Relaxed structures: P63/mmc Ti(0001) on P63/mmc Zr(0001)

9 cells of Ti(0001) on 7 of Zr(0001), with [2-1-10] along [5-4-10]; the film is strained by −2.6% and −2.6% in the plane and +1.6% along its normal. The learned potential PET-MAD placed the film on the substrate, for up to three pairs of terminations. DFT then relaxed up to 6 Å on each side of the interface, with the rest of the substrate held and the rest of the film rigid, and the same atoms of each slab alone.

The interface (Ti45Zr35), relaxed in r2SCAN+rVV10:
80
Lattice="-1.6182 8.4082 0 -6.4726 -5.6055 0 0 0 35.84" pbc="T T F"
Zr -6.484 -1.869 6.944
Zr -3.248 -1.869 6.944
Zr -4.866 0.934 6.944
Zr -1.63 0.934 6.944
Zr -6.484 3.737 6.944
Zr -3.248 3.737 6.944
Zr -1.63 6.539 6.944
Zr -6.472 -3.739 9.37
Zr -4.854 -0.936 9.37
Zr -1.617 -0.936 9.37
Zr -6.472 1.866 9.37
Zr -3.236 1.866 9.37
Zr -4.854 4.669 9.37
Zr -1.617 4.669 9.37
Zr -6.473 -1.868 11.979
Zr -3.236 -1.868 11.979
Zr -4.854 0.934 11.979
Zr -1.618 0.934 11.979
Zr -6.473 3.737 11.979
Zr -3.236 3.737 11.979
Zr -1.618 6.54 11.979
Zr -1.606 -0.933 14.545
Zr -6.457 1.886 14.544
Zr -3.222 1.875 14.547
Zr -4.848 4.676 14.55
Zr -6.449 -3.731 14.552
Zr -4.862 -0.928 14.552
Zr -1.612 4.668 14.561
Zr -1.565 6.526 17.025
Zr -6.442 -1.925 17.07
Zr -3.22 -1.883 17.063
Zr -4.802 0.91 17.089
Zr -1.574 0.9 17.078
Zr -6.432 3.715 17.105
Zr -3.232 3.709 17.073
Ti -4.524 -3.016 19.612
Ti -2.942 1.638 19.608
Ti -2.285 -1.094 19.66
Ti -5.056 -0.332 19.694
Ti -7.676 0.665 19.743
Ti -0.148 0.684 19.694
Ti -5.542 2.522 19.672
Ti -0.851 3.453 19.714
Ti -3.48 4.533 19.741
Ti -3.432 0.08 21.935
Ti -3.955 2.877 21.95
Ti -5.629 -1.842 21.959
Ti -6.109 0.999 21.973
Ti -1.304 1.903 21.965
Ti -6.634 3.809 21.972
Ti -1.82 4.746 21.958
Ti -4.552 5.722 21.964
Ti -2.335 7.524 21.954
Ti -4.511 -3.034 24.344
Ti -2.353 -1.166 24.344
Ti -5.05 -0.231 24.344
Ti -0.196 0.703 24.344
Ti -2.893 1.637 24.344
Ti -5.589 2.571 24.344
Ti -0.735 3.506 24.344
Ti -3.432 4.44 24.344
Ti -1.274 6.308 24.344
Ti -5.59 -1.789 26.737
Ti -3.433 0.08 26.737
Ti -6.13 1.014 26.737
Ti -1.275 1.948 26.737
Ti -3.972 2.883 26.737
Ti -6.669 3.817 26.737
Ti -1.814 4.751 26.737
Ti -4.511 5.685 26.737
Ti -2.354 7.554 26.737
Ti -4.52 -3.038 28.942
Ti -2.363 -1.169 28.942
Ti -5.06 -0.235 28.942
Ti -0.205 0.699 28.942
Ti -2.902 1.633 28.942
Ti -5.599 2.568 28.942
Ti -0.745 3.502 28.942
Ti -3.441 4.436 28.942
Ti -1.284 6.305 28.942

The strained slab of P63/mmc Ti(0001) alone (Ti45), relaxed in r2SCAN+rVV10:
45
Lattice="-1.6182 8.4082 0 -6.4726 -5.6055 0 0 0 22.4" pbc="T T F"
Ti -4.486 -3.088 6.596
Ti -2.33 -1.219 6.591
Ti -5.027 -0.285 6.594
Ti -0.172 0.649 6.594
Ti -2.868 1.584 6.595
Ti -5.566 2.518 6.592
Ti -0.71 3.452 6.591
Ti -3.408 4.386 6.594
Ti -1.252 6.256 6.595
Ti -5.561 -1.831 8.791
Ti -3.403 0.036 8.79
Ti -6.1 0.972 8.79
Ti -1.245 1.907 8.791
Ti -3.944 2.841 8.791
Ti -6.64 3.773 8.79
Ti -1.784 4.708 8.79
Ti -4.481 5.644 8.791
Ti -2.326 7.512 8.79
Ti -4.476 -3.063 11.199
Ti -2.318 -1.195 11.199
Ti -5.015 -0.26 11.199
Ti -0.161 0.674 11.199
Ti -2.858 1.608 11.199
Ti -5.555 2.542 11.199
Ti -0.7 3.477 11.199
Ti -3.397 4.411 11.199
Ti -1.24 6.279 11.199
Ti -5.555 -1.818 13.592
Ti -3.398 0.051 13.592
Ti -6.095 0.985 13.592
Ti -1.24 1.919 13.592
Ti -3.937 2.854 13.592
Ti -6.634 3.788 13.592
Ti -1.78 4.722 13.592
Ti -4.476 5.656 13.592
Ti -2.319 7.525 13.592
Ti -4.485 -3.067 15.798
Ti -2.328 -1.198 15.798
Ti -5.025 -0.264 15.798
Ti -0.17 0.67 15.798
Ti -2.867 1.604 15.798
Ti -5.564 2.539 15.798
Ti -0.71 3.473 15.798
Ti -3.407 4.407 15.798
Ti -1.249 6.276 15.798
